Relaxed structures: SrZrO3/PbZrO3 on NdScO3(001)

Each layer is strained to the substrate's lattice, and an alloy is one ordered cell. In a superlattice, the layers' middles were held while the interfaces relaxed.

A superlattice of the two layers (O72Pb11Sr13Zr24), relaxed in r2SCAN:
120
Lattice="5.683 0 0 0 5.683 0 0 0 50.5058" pbc="T T T"
O 3.937 1.087 0.201
O 4.587 3.928 0.202
Pb 2.835 0.02 2.123
O 2.537 2.803 2.125
Pb 0.008 2.856 2.123
O 0.303 5.653 2.125
O 3.947 1.103 4.028
O 4.577 3.944 4.027
Zr 0.004 0.012 4.242
Zr 2.837 2.854 4.242
O 1.126 1.709 4.472
O 1.715 4.55 4.472
Pb 2.866 0.117 6.369
O 3.169 2.785 6.367
Pb 5.659 2.957 6.37
O 5.355 5.627 6.367
O 1.117 1.723 8.27
O 1.724 4.564 8.27
Zr 0 0 8.49
Zr 2.841 2.841 8.49
O 3.959 1.119 8.709
O 4.566 3.96 8.709
O 0.322 0.046 10.612
Pb 0.024 2.739 10.612
O 2.519 2.888 10.612
Pb 2.818 5.58 10.612
O 3.959 1.119 12.515
O 4.566 3.96 12.515
Zr 0 0 12.734
Zr 2.841 2.841 12.734
O 1.117 1.723 12.954
O 1.724 4.564 12.954
Pb 2.865 0.103 14.857
O 3.164 2.795 14.857
Pb 5.659 2.944 14.857
O 5.361 5.637 14.857
O 1.117 1.721 16.753
O 1.721 4.559 16.763
Zr 0.002 0.001 16.982
Zr 2.84 2.847 16.98
O 3.957 1.115 17.194
O 4.572 3.953 17.204
O 0.318 0.069 19.101
Pb 0.019 2.743 19.08
O 2.521 2.824 19.1
Pb 2.822 5.646 19.121
O 3.948 1.104 21.033
O 4.58 3.945 20.988
Zr 2.844 2.862 21.221
Zr 5.675 5.677 21.236
O 1.164 1.678 21.515
O 1.728 4.562 21.462
Sr 2.813 0.166 23.331
O 3.183 2.776 23.326
Pb 5.662 2.913 23.327
O 5.351 5.645 23.328
O 1.145 1.708 25.185
O 1.748 4.592 25.208
Zr 2.837 2.852 25.446
Zr 0.004 5.664 25.437
O 3.999 1.163 25.698
O 4.527 4.008 25.767
O 0.356 0.098 27.525
Sr 5.66 2.667 27.533
O 2.482 2.918 27.525
Sr 2.866 5.528 27.517
O 3.985 1.143 29.336
O 4.543 3.982 29.334
Zr 0.001 -0.001 29.614
Zr 2.842 2.843 29.616
O 1.142 1.701 29.899
O 1.703 4.544 29.891
Sr 2.82 0.165 31.702
O 3.202 2.755 31.704
Sr 0.021 3.006 31.704
O 5.323 5.594 31.703
O 1.14 1.701 33.511
O 1.701 4.543 33.511
Zr 0 0 33.792
Zr 2.841 2.841 33.792
O 3.982 1.14 34.074
O 4.543 3.982 34.074
O 0.36 0.088 35.882
Sr 5.661 2.677 35.882
O 2.481 2.93 35.882
Sr 2.863 5.518 35.882
O 3.982 1.14 37.69
O 4.543 3.982 37.69
Zr 0 0 37.971
Zr 2.841 2.841 37.971
O 1.14 1.701 38.252
O 1.701 4.543 38.252
Sr 2.82 0.165 40.06
O 3.202 2.753 40.06
Sr 0.022 3.006 40.06
O 5.323 5.595 40.06
O 1.14 1.702 41.868
O 1.701 4.543 41.868
Zr 0 0.001 42.149
Zr 2.842 2.842 42.149
O 3.981 1.14 42.429
O 4.543 3.982 42.429
O 0.359 0.09 44.238
Sr 5.663 2.679 44.238
O 2.482 2.931 44.238
Sr 2.862 5.52 44.238
O 3.981 1.142 46.045
O 4.543 3.983 46.045
Zr 5.682 0.003 46.326
Zr 2.843 2.844 46.326
O 1.144 1.699 46.605
O 1.697 4.54 46.606
Sr 2.812 0.173 48.414
O 3.202 2.757 48.416
Sr 0.029 3.014 48.414
O 5.322 5.599 48.416
O 1.178 1.651 50.187
O 1.663 4.492 50.187
Zr 5.677 0.02 50.496
Zr 2.847 2.862 50.496
